Relaxed structures from a DFT study of these cases:
- (cyclopentadienyl)tris(dimethylamido)hafnium adsorbed on a full inhibitor layer of 3-hexyne (bound by hexyne → C6H9* + ½ H2; 2.7 per nm²) on bare Cu(111)
- the reaction HfCp(NMe2)3 → C11H22HfN3* + H* (by C-H scission; HfCp(NMe2)3 = (cyclopentadienyl)tris(dimethylamido)hafnium) at a full inhibitor layer of 3-hexyne (bound by hexyne → C6H9* + ½ H2; 2.7 per nm²) on bare Cu(111)
- the reaction HfCp(NMe2)3 → Hf(C5H5)(NMe2)2* + NMe2* (HfCp(NMe2)3 = (cyclopentadienyl)tris(dimethylamido)hafnium) at a full inhibitor layer of 3-hexyne (bound by hexyne → C6H9* + ½ H2; 2.7 per nm²) on bare Cu(111)
- (cyclopentadienyl)tris(dimethylamido)hafnium adsorbed on a full inhibitor layer of 3-hexyne (bound by hexyne → C6H9* + ½ H2; 2.7 per nm²), less one molecule per cell, on bare Cu(111)
- the reaction HfCp(NMe2)3 → C11H22HfN3* + H* (by C-H scission; HfCp(NMe2)3 = (cyclopentadienyl)tris(dimethylamido)hafnium) at a full inhibitor layer of 3-hexyne (bound by hexyne → C6H9* + ½ H2; 2.7 per nm²), less one molecule per cell, on bare Cu(111)
- the reaction HfCp(NMe2)3 → Hf(C5H5)(NMe2)2* + NMe2* (HfCp(NMe2)3 = (cyclopentadienyl)tris(dimethylamido)hafnium) at a full inhibitor layer of 3-hexyne (bound by hexyne → C6H9* + ½ H2; 2.7 per nm²), less one molecule per cell, on bare Cu(111)

They can include metastable forms and reference structures, such as a clean host or a free molecule. Learned potentials proposed many of the starting structures, and made any amorphous part.

A slab (C35Cu108H59HfN3), relaxed in r2SCAN+rVV10 with the first 54 atoms held:
206
Lattice="13.0813 0 0 -6.5407 11.3288 0 0 0 30" pbc="T T F"
Cu 2.907 0 6
Cu 7.267 0 6
Cu 11.628 0 6
Cu 0.727 1.259 6
Cu 5.087 1.259 6
Cu 9.448 1.259 6
Cu -1.454 2.518 6
Cu 2.907 2.518 6
Cu 7.267 2.518 6
Cu 0.727 3.776 6
Cu 5.087 3.776 6
Cu 9.448 3.776 6
Cu -1.454 5.035 6
Cu 2.907 5.035 6
Cu 7.267 5.035 6
Cu -3.634 6.294 6
Cu 0.727 6.294 6
Cu 5.087 6.294 6
Cu -1.454 7.553 6
Cu 2.907 7.553 6
Cu 7.267 7.553 6
Cu -3.634 8.811 6
Cu 0.727 8.811 6
Cu 5.087 8.811 6
Cu -5.814 10.07 6
Cu -1.453 10.07 6
Cu 2.907 10.07 6
Cu 1.454 0 8.056
Cu 5.814 0 8.056
Cu 10.174 0 8.056
Cu -0.727 1.259 8.056
Cu 3.634 1.259 8.056
Cu 7.994 1.259 8.056
Cu 1.454 2.518 8.056
Cu 5.814 2.518 8.056
Cu 10.174 2.518 8.056
Cu -0.727 3.776 8.056
Cu 3.634 3.776 8.056
Cu 7.994 3.776 8.056
Cu -2.907 5.035 8.056
Cu 1.454 5.035 8.056
Cu 5.814 5.035 8.056
Cu -0.727 6.294 8.056
Cu 3.634 6.294 8.056
Cu 7.994 6.294 8.056
Cu -2.907 7.553 8.056
Cu 1.454 7.553 8.056
Cu 5.814 7.553 8.056
Cu -5.087 8.811 8.056
Cu -0.727 8.811 8.056
Cu 3.634 8.811 8.056
Cu -2.907 10.07 8.056
Cu 1.454 10.07 8.056
Cu 5.814 10.07 8.056
Cu 2.148 1.223 10.134
Cu 6.53 1.239 10.117
Cu 10.89 1.232 10.123
Cu 0.004 2.512 10.103
Cu 4.362 2.501 10.065
Cu 8.739 2.49 10.097
Cu -2.16 3.761 10.11
Cu 2.177 3.757 10.068
Cu 6.539 3.772 10.073
Cu -0.001 5.022 10.131
Cu 8.714 5.043 10.082
Cu 4.341 5.052 10.132
Cu -2.174 6.266 10.099
Cu 2.169 6.274 10.075
Cu 6.532 6.293 10.112
Cu 0.009 7.522 10.092
Cu 4.371 7.537 10.108
Cu 8.693 7.541 10.075
Cu -2.189 8.812 10.093
Cu 2.17 8.821 10.056
Cu -4.344 10.066 10.121
Cu -0.019 10.089 10.108
Cu -2.177 11.318 10.1
Cu 6.522 11.307 10.08
Cu 8.691 0.015 10.159
Cu 6.526 8.769 10.165
Cu 4.382 10.053 10.152
Cu 2.88 7.566 12.034
Cu 5.075 1.351 12.135
Cu 2.911 2.502 12.07
Cu 7.279 2.538 12.082
Cu -1.441 2.56 12.133
Cu 5.081 3.768 12.086
Cu 9.447 3.815 12.066
Cu 7.267 4.991 12.094
Cu -3.583 6.273 12.132
Cu -1.42 7.549 12.072
Cu -3.63 8.759 12.129
Cu 0.732 8.808 12.076
Cu -5.783 10.046 12.084
Cu 2.878 10.051 12.086
Cu 0.687 1.196 12.187
Cu 0.781 3.685 12.153
Cu -1.428 5.038 12.241
Cu 2.869 5.026 12.162
Cu 5.075 6.223 12.231
Cu 0.76 6.378 12.216
Cu -1.48 9.973 12.202
Cu 5.105 11.231 12.223
Cu -3.595 11.315 12.231
Cu 9.437 1.257 12.271
Cu 7.348 7.489 12.277
Cu 5.044 8.782 12.272
Cu 0.698 11.312 12.298
H -4.195 7.53 13.147
C 4.319 0.322 13.723
C 12.327 1.283 13.712
C 10.984 1.363 13.744
C 0.123 4.913 13.715
C 1.466 5.017 13.687
C -0.941 11.188 13.731
C 6.369 6.68 13.847
C 5.278 7.415 14.006
C -1.124 4.885 14.328
H 3.323 8.136 14.305
C 9.738 1.42 14.36
H 7.655 5.054 14.392
C 4.387 8.359 14.413
H -4.036 9.569 14.447
C 0.301 11.188 14.377
H 9.516 3.566 14.515
H -1.503 3.903 14.594
H 0.498 9.045 14.56
H 9.341 0.483 14.74
H 2.944 1.639 14.651
H -1.295 6.984 14.662
H 7.162 0.806 14.805
H 3.143 5.674 14.837
H 0.811 2.121 14.88
C 6.967 5.754 14.884
H 0.671 0.392 15.018
C 3.662 0.881 14.979
C 0.077 1.314 14.987
H 8.081 2.66 14.979
C 9.175 2.653 15.014
H 2.764 3.987 15.022
H 5.336 4.37 14.999
C 2.304 4.982 14.957
H -2.76 6.089 15.073
C -1.667 6.054 15.097
H -1.983 9.001 15.118
H 1.925 9.937 15.091
C 0.833 9.959 15.065
H 4.151 10.387 15.07
C -4.445 9.08 15.33
C 4.719 9.498 15.339
H 5.774 9.77 15.278
H 7.579 8.854 15.351
H 3.051 0.106 15.458
H 5.263 2.235 15.483
H 7.61 6.363 15.537
C 5.938 4.972 15.685
C 4.626 1.503 15.983
H 9.479 2.703 16.07
H -1.349 6.018 16.148
H 0.484 9.918 16.109
C 1.546 5.301 16.24
H 5.255 5.63 16.23
H 1.106 6.3 16.191
C -2.252 9.048 16.176
C -0.688 1.496 16.293
H -1.214 2.453 16.313
N -3.685 8.756 16.348
H 11.651 0.709 16.444
H 5.281 0.761 16.447
H 6.418 4.297 16.399
H 0.736 4.587 16.412
H 4.476 9.248 16.38
H -2.018 10.047 16.55
H 6.262 7.639 16.682
H -1.653 8.325 16.731
H 4.075 2.017 16.776
H 0.006 1.482 17.139
H 2.221 5.267 17.099
H 10.448 4.548 17.418
H 8.761 5.036 17.529
C 6.559 7.811 17.705
H 6.592 10.038 17.838
H -3.356 11.03 18.032
C 9.703 5.009 18.081
H -0.906 5.853 18.332
Hf -4.071 8.04 18.341
C 6.715 9.079 18.323
H 6.772 5.75 18.511
N -2.957 6.34 18.476
C 6.819 6.816 18.67
H 9.578 4.342 18.948
C -1.618 6.3 19.041
C -2.996 10.848 19.047
H -1.983 11.27 19.12
H -1.263 7.304 19.278
N -3.006 9.433 19.356
H 2.902 0.089 19.737
C 7.068 8.864 19.674
C 7.152 7.465 19.886
H -1.582 5.694 19.959
H 7.27 9.63 20.408
C -2.645 9.182 20.736
H 7.409 6.976 20.815
H -1.599 9.453 20.936
H -2.756 8.121 20.984
H -3.275 9.756 21.434

A slab (C35Cu108H59HfN3), relaxed in r2SCAN+rVV10 with the first 54 atoms held:
206
Lattice="13.0813 0 0 -6.5407 11.3288 0 0 0 30" pbc="T T F"
Cu 2.907 0 6
Cu 7.267 0 6
Cu 11.628 0 6
Cu 0.727 1.259 6
Cu 5.087 1.259 6
Cu 9.448 1.259 6
Cu -1.454 2.518 6
Cu 2.907 2.518 6
Cu 7.267 2.518 6
Cu 0.727 3.776 6
Cu 5.087 3.776 6
Cu 9.448 3.776 6
Cu -1.454 5.035 6
Cu 2.907 5.035 6
Cu 7.267 5.035 6
Cu -3.634 6.294 6
Cu 0.727 6.294 6
Cu 5.087 6.294 6
Cu -1.454 7.553 6
Cu 2.907 7.553 6
Cu 7.267 7.553 6
Cu -3.634 8.811 6
Cu 0.727 8.811 6
Cu 5.087 8.811 6
Cu -5.814 10.07 6
Cu -1.453 10.07 6
Cu 2.907 10.07 6
Cu 1.454 0 8.056
Cu 5.814 0 8.056
Cu 10.174 0 8.056
Cu -0.727 1.259 8.056
Cu 3.634 1.259 8.056
Cu 7.994 1.259 8.056
Cu 1.454 2.518 8.056
Cu 5.814 2.518 8.056
Cu 10.174 2.518 8.056
Cu -0.727 3.776 8.056
Cu 3.634 3.776 8.056
Cu 7.994 3.776 8.056
Cu -2.907 5.035 8.056
Cu 1.454 5.035 8.056
Cu 5.814 5.035 8.056
Cu -0.727 6.294 8.056
Cu 3.634 6.294 8.056
Cu 7.994 6.294 8.056
Cu -2.907 7.553 8.056
Cu 1.454 7.553 8.056
Cu 5.814 7.553 8.056
Cu -5.087 8.811 8.056
Cu -0.727 8.811 8.056
Cu 3.634 8.811 8.056
Cu -2.907 10.07 8.056
Cu 1.454 10.07 8.056
Cu 5.814 10.07 8.056
Cu -4.363 10.057 10.049
Cu 8.718 0.018 10.119
Cu 2.146 1.224 10.122
Cu 10.908 1.242 10.113
Cu 6.54 1.258 10.083
Cu 0.003 2.522 10.097
Cu 4.368 2.471 10.089
Cu 8.744 2.498 10.102
Cu 2.169 3.748 10.07
Cu -2.163 3.77 10.121
Cu 6.538 3.798 10.086
Cu -0.005 5.033 10.135
Cu 4.318 5.017 10.104
Cu 8.698 5.042 10.092
Cu -2.169 6.275 10.101
Cu 2.157 6.276 10.075
Cu 6.519 6.298 10.091
Cu 4.362 7.534 10.097
Cu 8.707 7.551 10.113
Cu -2.18 8.84 10.115
Cu 2.152 8.816 10.078
Cu 4.395 10.045 10.128
Cu -0.006 10.076 10.137
Cu -2.196 11.314 10.105
Cu 6.533 11.293 10.101
Cu 0.015 7.559 10.159
Cu 6.535 8.776 10.158
Cu 2.869 7.552 12.033
Cu 2.952 10.049 12.04
Cu 2.928 2.444 12.09
Cu -1.433 2.582 12.139
Cu 7.28 2.573 12.063
Cu 5.052 3.689 12.076
Cu 9.433 3.842 12.081
Cu 2.83 5.001 12.148
Cu 4.982 6.157 12.134
Cu -3.61 6.301 12.115
Cu -1.486 7.6 12.097
Cu -5.774 10.02 12.129
Cu 7.36 0.117 12.166
Cu 0.665 1.229 12.169
Cu 5.099 1.199 12.178
Cu 9.503 1.301 12.232
Cu 0.78 3.695 12.154
Cu 7.244 5.058 12.178
Cu 0.723 6.411 12.234
Cu 7.313 7.504 12.231
Cu -3.639 8.802 12.156
Cu -1.53 10.082 12.239
Cu 5.118 11.204 12.223
Cu -3.689 11.315 12.164
Cu -1.445 5.058 12.252
Cu 5.076 8.725 12.272
Cu 0.74 8.881 12.267
H -4.376 10.062 13.125
C 10.994 1.229 13.738
C -0.743 1.295 13.7
C 0.104 5.013 13.721
C 1.45 5.027 13.687
C 6.374 6.141 13.708
C 5.691 7.301 13.743
C -0.637 11.289 13.729
C 0.315 10.329 13.78
C 9.737 1.276 14.337
C -1.136 4.835 14.332
H 2.121 9.393 14.342
C 4.938 8.303 14.352
C 1.034 9.33 14.4
H 3.883 8.074 14.504
H -4.51 8.169 14.458
H 9.299 0.322 14.629
H 9.562 3.412 14.585
H -1.371 3.81 14.605
H 6.15 4.255 14.644
H -1.781 6.869 14.634
H 5.717 1.861 14.694
H 0.864 2.118 14.829
H 3.101 4.281 14.816
C 6.516 5.246 14.936
H 0.683 0.402 15.002
C 5.562 0.807 14.952
C 0.109 1.336 14.964
H 8.114 2.517 15.021
C 2.297 5.015 14.951
H 2.804 5.987 14.996
H -2.567 9.558 14.969
H 6.524 9.619 14.95
H 4.481 0.728 15.119
C 9.205 2.491 15.055
H 7.586 5.092 15.128
C -1.851 5.893 15.118
H -2.914 5.652 15.198
H 0.715 7.359 15.21
C 5.519 9.336 15.273
H 4.902 10.237 15.287
C 0.495 8.401 15.449
C -4.482 7.891 15.512
H -0.586 8.497 15.55
H -3.866 10.555 15.623
H 8.083 7 15.838
C -3.134 9.782 15.882
H 4.731 5.882 15.985
H 7.409 0.598 16.076
H 9.516 2.497 16.112
H -1.434 5.984 16.134
C 6.335 0.466 16.22
H 1.034 3.796 16.235
C 5.785 5.698 16.196
C -0.645 1.554 16.272
H -1.16 2.517 16.274
C 1.557 4.753 16.258
H 5.584 8.95 16.302
H 11.684 0.78 16.441
N -3.802 8.586 16.385
H 0.952 8.62 16.423
H 0.815 5.527 16.461
H -0.362 10.758 16.518
H 6.198 6.618 16.619
H -2.45 10.174 16.636
H 6.023 1.114 17.046
H 5.842 4.916 16.959
H 0.047 1.549 17.119
H 2.263 4.735 17.093
H 8.457 5.13 17.345
H -5.881 10.5 17.401
H -3.162 6.103 17.473
C 9.131 5.613 18.064
C -5.487 10.244 18.374
H 2.891 0.169 18.508
Hf -3.827 8.365 18.532
H -0.108 9.323 18.458
H 9.619 4.828 18.658
H -0.275 6.887 18.672
H -1.502 10.337 18.825
N 8.427 6.575 18.901
H 6.661 5.438 19.046
N -1.846 8.259 19.011
C -4.304 10.764 18.958
H 6.141 8.736 19.112
C -0.983 9.421 19.114
C 7.032 9.321 19.281
H -1.742 6.182 19.371
C -1.104 7.065 19.373
C 7.393 5.946 19.686
H -0.61 9.554 20.141
C -4.134 10.157 20.225
H 6.864 6.683 20.289
H 7.816 5.191 20.363
H -0.667 7.159 20.378
C -5.211 9.26 20.422
H -3.321 10.337 20.912
H 7.723 8.637 21.291

A slab (C24Cu108H36), relaxed in r2SCAN+rVV10 with the first 54 atoms held:
168
Lattice="13.0813 0 0 -6.5407 11.3288 0 0 0 25" pbc="T T F"
Cu 2.907 0 6
Cu 7.267 0 6
Cu 11.628 0 6
Cu 0.727 1.259 6
Cu 5.087 1.259 6
Cu 9.448 1.259 6
Cu -1.454 2.518 6
Cu 2.907 2.518 6
Cu 7.267 2.518 6
Cu 0.727 3.776 6
Cu 5.087 3.776 6
Cu 9.448 3.776 6
Cu -1.454 5.035 6
Cu 2.907 5.035 6
Cu 7.267 5.035 6
Cu -3.634 6.294 6
Cu 0.727 6.294 6
Cu 5.087 6.294 6
Cu -1.454 7.553 6
Cu 2.907 7.553 6
Cu 7.267 7.553 6
Cu -3.634 8.811 6
Cu 0.727 8.811 6
Cu 5.087 8.811 6
Cu -5.814 10.07 6
Cu -1.453 10.07 6
Cu 2.907 10.07 6
Cu 1.454 0 8.056
Cu 5.814 0 8.056
Cu 10.174 0 8.056
Cu -0.727 1.259 8.056
Cu 3.634 1.259 8.056
Cu 7.994 1.259 8.056
Cu 1.454 2.518 8.056
Cu 5.814 2.518 8.056
Cu 10.174 2.518 8.056
Cu -0.727 3.776 8.056
Cu 3.634 3.776 8.056
Cu 7.994 3.776 8.056
Cu -2.907 5.035 8.056
Cu 1.454 5.035 8.056
Cu 5.814 5.035 8.056
Cu -0.727 6.294 8.056
Cu 3.634 6.294 8.056
Cu 7.994 6.294 8.056
Cu -2.907 7.553 8.056
Cu 1.454 7.553 8.056
Cu 5.814 7.553 8.056
Cu -5.087 8.811 8.056
Cu -0.727 8.811 8.056
Cu 3.634 8.811 8.056
Cu -2.907 10.07 8.056
Cu 1.454 10.07 8.056
Cu 5.814 10.07 8.056
Cu 8.711 0.015 10.121
Cu 2.146 1.234 10.108
Cu 10.906 1.239 10.111
Cu 6.538 1.259 10.086
Cu 0.003 2.52 10.104
Cu 4.366 2.474 10.091
Cu 8.74 2.494 10.105
Cu -2.162 3.765 10.12
Cu 2.168 3.751 10.076
Cu 6.536 3.801 10.087
Cu -0.004 5.031 10.135
Cu 4.318 5.024 10.118
Cu 8.699 5.036 10.089
Cu -2.169 6.27 10.098
Cu 2.156 6.277 10.078
Cu 6.516 6.301 10.099
Cu 4.361 7.533 10.105
Cu 8.706 7.54 10.097
Cu -2.171 8.833 10.099
Cu 2.151 8.814 10.081
Cu 6.532 8.768 10.14
Cu 4.393 10.045 10.13
Cu -4.362 10.055 10.072
Cu -0.008 10.076 10.139
Cu -2.185 11.317 10.088
Cu 6.527 11.301 10.088
Cu 0.015 7.557 10.158
Cu 2.866 7.55 12.043
Cu 2.94 10.049 12.044
Cu 2.92 2.448 12.089
Cu -1.433 2.574 12.144
Cu 7.271 2.578 12.067
Cu 5.049 3.696 12.082
Cu 9.429 3.829 12.078
Cu -3.609 6.292 12.105
Cu -1.488 7.592 12.087
Cu -3.641 8.798 12.117
Cu -5.772 10.02 12.09
Cu -3.692 11.312 12.117
Cu 7.349 0.121 12.183
Cu 0.681 1.212 12.175
Cu 5.092 1.201 12.173
Cu 9.502 1.284 12.228
Cu 0.772 3.696 12.164
Cu 2.817 5.005 12.159
Cu -1.452 5.05 12.247
Cu 7.237 5.067 12.166
Cu 4.979 6.16 12.176
Cu 0.716 6.41 12.239
Cu 7.355 7.527 12.244
Cu -1.571 10.073 12.228
Cu 5.126 11.203 12.215
Cu 5.079 8.728 12.251
Cu 0.73 8.889 12.265
C 11.003 1.23 13.746
C -0.737 1.296 13.701
C 1.409 5.037 13.701
C 6.472 6.237 13.699
C 5.661 7.314 13.739
C -0.723 11.274 13.713
C 0.066 5.03 13.759
C 0.244 10.328 13.766
C 9.743 1.218 14.334
C -1.178 4.824 14.342
C 5.027 8.373 14.364
C 0.905 9.3 14.405
H 1.993 9.346 14.431
H 3.955 8.275 14.526
H 9.356 0.245 14.633
H 9.469 3.344 14.576
H -1.385 3.79 14.61
H -1.963 6.821 14.607
H 5.432 1.785 14.742
H 0.85 2.154 14.828
H 3.074 4.289 14.812
H 6.48 4.404 14.779
H 6.799 9.435 14.949
H 0.723 0.433 14.991
C 5.363 0.71 14.951
C 0.122 1.347 14.962
H 8.051 2.382 14.981
C 9.141 2.407 15.035
C 2.279 5.03 14.954
C 6.805 5.437 14.952
H 7.896 5.384 15.025
H 2.796 5.997 14.989
H 4.289 0.516 15.062
C -1.977 5.848 15.099
H -3.019 5.534 15.173
H 0.493 7.337 15.193
C 5.748 9.357 15.239
H 5.296 10.345 15.162
C 0.252 8.383 15.394
H -0.831 8.495 15.36
H 7.18 0.483 16.122
H 9.43 2.421 16.096
H -1.587 5.97 16.119
C 6.1 0.376 16.242
H 5.125 6.044 16.186
C -0.633 1.531 16.274
H -1.148 2.493 16.307
H 1.031 3.817 16.257
C 1.55 4.777 16.268
C 6.212 5.963 16.252
H 5.699 9.047 16.291
H 11.7 0.752 16.425
H 0.593 8.614 16.411
H 0.807 5.55 16.471
H 6.61 6.948 16.497
H -0.639 10.681 16.559
H 5.78 1.045 17.044
H 0.063 1.496 17.115
H 2.261 4.767 17.097
H 6.453 5.286 17.075

A slab (C35Cu108H59HfN3, net moment 0.6 μB), relaxed in r2SCAN+rVV10 with the first 54 atoms held:
206
Lattice="13.0813 0 0 -6.5407 11.3288 0 0 0 30" pbc="T T F"
Cu 2.907 0 6
Cu 7.267 0 6
Cu 11.628 0 6
Cu 0.727 1.259 6
Cu 5.087 1.259 6
Cu 9.448 1.259 6
Cu -1.454 2.518 6
Cu 2.907 2.518 6
Cu 7.267 2.518 6
Cu 0.727 3.776 6
Cu 5.087 3.776 6
Cu 9.448 3.776 6
Cu -1.454 5.035 6
Cu 2.907 5.035 6
Cu 7.267 5.035 6
Cu -3.634 6.294 6
Cu 0.727 6.294 6
Cu 5.087 6.294 6
Cu -1.454 7.553 6
Cu 2.907 7.553 6
Cu 7.267 7.553 6
Cu -3.634 8.811 6
Cu 0.727 8.811 6
Cu 5.087 8.811 6
Cu -5.814 10.07 6
Cu -1.453 10.07 6
Cu 2.907 10.07 6
Cu 1.454 0 8.056
Cu 5.814 0 8.056
Cu 10.174 0 8.056
Cu -0.727 1.259 8.056
Cu 3.634 1.259 8.056
Cu 7.994 1.259 8.056
Cu 1.454 2.518 8.056
Cu 5.814 2.518 8.056
Cu 10.174 2.518 8.056
Cu -0.727 3.776 8.056
Cu 3.634 3.776 8.056
Cu 7.994 3.776 8.056
Cu -2.907 5.035 8.056
Cu 1.454 5.035 8.056
Cu 5.814 5.035 8.056
Cu -0.727 6.294 8.056
Cu 3.634 6.294 8.056
Cu 7.994 6.294 8.056
Cu -2.907 7.553 8.056
Cu 1.454 7.553 8.056
Cu 5.814 7.553 8.056
Cu -5.087 8.811 8.056
Cu -0.727 8.811 8.056
Cu 3.634 8.811 8.056
Cu -2.907 10.07 8.056
Cu 1.454 10.07 8.056
Cu 5.814 10.07 8.056
Cu -4.364 10.058 10.049
Cu 8.717 0.018 10.119
Cu 2.147 1.224 10.122
Cu 10.909 1.241 10.112
Cu 6.539 1.258 10.083
Cu 0.004 2.521 10.097
Cu 4.368 2.471 10.089
Cu 8.744 2.498 10.101
Cu 2.169 3.748 10.07
Cu -2.162 3.769 10.12
Cu 6.537 3.798 10.085
Cu -0.004 5.033 10.134
Cu 4.318 5.018 10.106
Cu 8.698 5.041 10.09
Cu -2.169 6.275 10.1
Cu 2.157 6.276 10.076
Cu 6.519 6.299 10.092
Cu 4.361 7.534 10.098
Cu 8.707 7.552 10.114
Cu -2.18 8.84 10.116
Cu 2.152 8.815 10.079
Cu 4.394 10.044 10.128
Cu -0.006 10.076 10.137
Cu -2.196 11.314 10.104
Cu 6.533 11.293 10.101
Cu 0.015 7.559 10.158
Cu 6.535 8.776 10.161
Cu 2.868 7.552 12.034
Cu 2.95 10.049 12.041
Cu 2.927 2.444 12.089
Cu -1.433 2.581 12.14
Cu 7.279 2.574 12.062
Cu 5.052 3.69 12.075
Cu 9.433 3.84 12.079
Cu 2.827 5.001 12.149
Cu 4.982 6.156 12.139
Cu -3.611 6.299 12.113
Cu -1.486 7.6 12.093
Cu -5.774 10.018 12.13
Cu 7.36 0.119 12.167
Cu 0.665 1.228 12.168
Cu 5.098 1.199 12.177
Cu 9.504 1.299 12.229
Cu 0.778 3.694 12.153
Cu -1.445 5.057 12.248
Cu 7.245 5.059 12.172
Cu 0.722 6.412 12.235
Cu 7.318 7.501 12.239
Cu -3.64 8.802 12.159
Cu -1.53 10.081 12.239
Cu 5.119 11.202 12.221
Cu -3.688 11.314 12.165
Cu 5.075 8.724 12.268
Cu 0.738 8.884 12.27
H -4.371 10.061 13.125
C 10.997 1.232 13.738
C -0.74 1.29 13.699
C 0.096 5.022 13.723
C 1.442 5.025 13.686
C 6.386 6.156 13.709
C -0.641 11.302 13.726
C 5.675 7.297 13.752
C 0.299 10.33 13.779
C 9.739 1.277 14.335
C -1.143 4.843 14.331
C 4.923 8.3 14.353
C 1.012 9.33 14.405
H 2.099 9.396 14.36
H 3.864 8.078 14.491
H 9.304 0.323 14.63
H 9.56 3.414 14.572
H -1.373 3.818 14.612
H 6.242 4.253 14.634
H -1.814 6.874 14.609
H -4.519 8.171 14.559
H 5.707 1.874 14.691
H 0.87 2.107 14.825
H 3.09 4.271 14.814
C 6.557 5.26 14.932
H 0.686 0.392 14.996
C 5.562 0.819 14.951
C 0.114 1.327 14.961
H 8.112 2.518 15.008
C 9.203 2.494 15.045
C 2.29 5.008 14.951
H 2.8 5.978 14.998
H -2.581 9.57 15.018
H 6.509 9.609 14.968
H 4.483 0.73 15.125
H 7.631 5.161 15.134
C -1.871 5.902 15.104
H -2.93 5.652 15.195
H 0.691 7.36 15.217
C 5.496 9.339 15.272
H 4.885 10.244 15.266
C 0.46 8.402 15.447
H -0.623 8.493 15.53
C -4.49 7.912 15.615
H -3.858 10.58 15.695
C -3.124 9.803 15.943
H 4.73 5.784 15.969
H 8.072 7.033 15.965
H 7.417 0.614 16.062
H 9.51 2.504 16.102
H -1.45 6.012 16.117
C 6.345 0.483 16.215
H 1.025 3.788 16.231
C 5.793 5.673 16.185
C -0.637 1.544 16.271
H -1.163 2.501 16.271
C 1.547 4.746 16.256
H 5.538 8.962 16.306
H 11.704 0.762 16.45
H 0.9 8.629 16.428
H 0.804 5.52 16.458
N -3.779 8.617 16.478
H -0.351 10.777 16.52
H 6.144 6.622 16.598
H -2.417 10.205 16.671
H 6.04 1.136 17.039
H 5.9 4.904 16.956
H 0.06 1.552 17.114
H 2.251 4.727 17.092
H 8.516 5.152 17.429
H -5.903 10.512 17.451
H -3.11 6.139 17.553
C 9.184 5.652 18.145
C -5.511 10.278 18.429
H -0.102 9.421 18.548
H 2.846 0.233 18.556
Hf -3.816 8.429 18.601
H 9.67 4.877 18.754
H -0.259 6.979 18.845
H -1.508 10.432 18.88
N 8.466 6.619 18.963
C -4.339 10.823 19.011
H 6.7 5.48 19.093
N -1.839 8.359 19.113
H 6.14 8.753 19.178
C -0.985 9.527 19.195
C 7.022 9.354 19.343
H -1.742 6.295 19.533
C -1.103 7.178 19.522
C 7.426 5.989 19.74
H -0.619 9.689 20.221
H 6.892 6.723 20.339
C -4.164 10.233 20.286
H 7.844 5.233 20.42
H -0.686 7.3 20.533
C -5.225 9.319 20.489
H -3.357 10.433 20.974
H 7.716 8.703 21.364
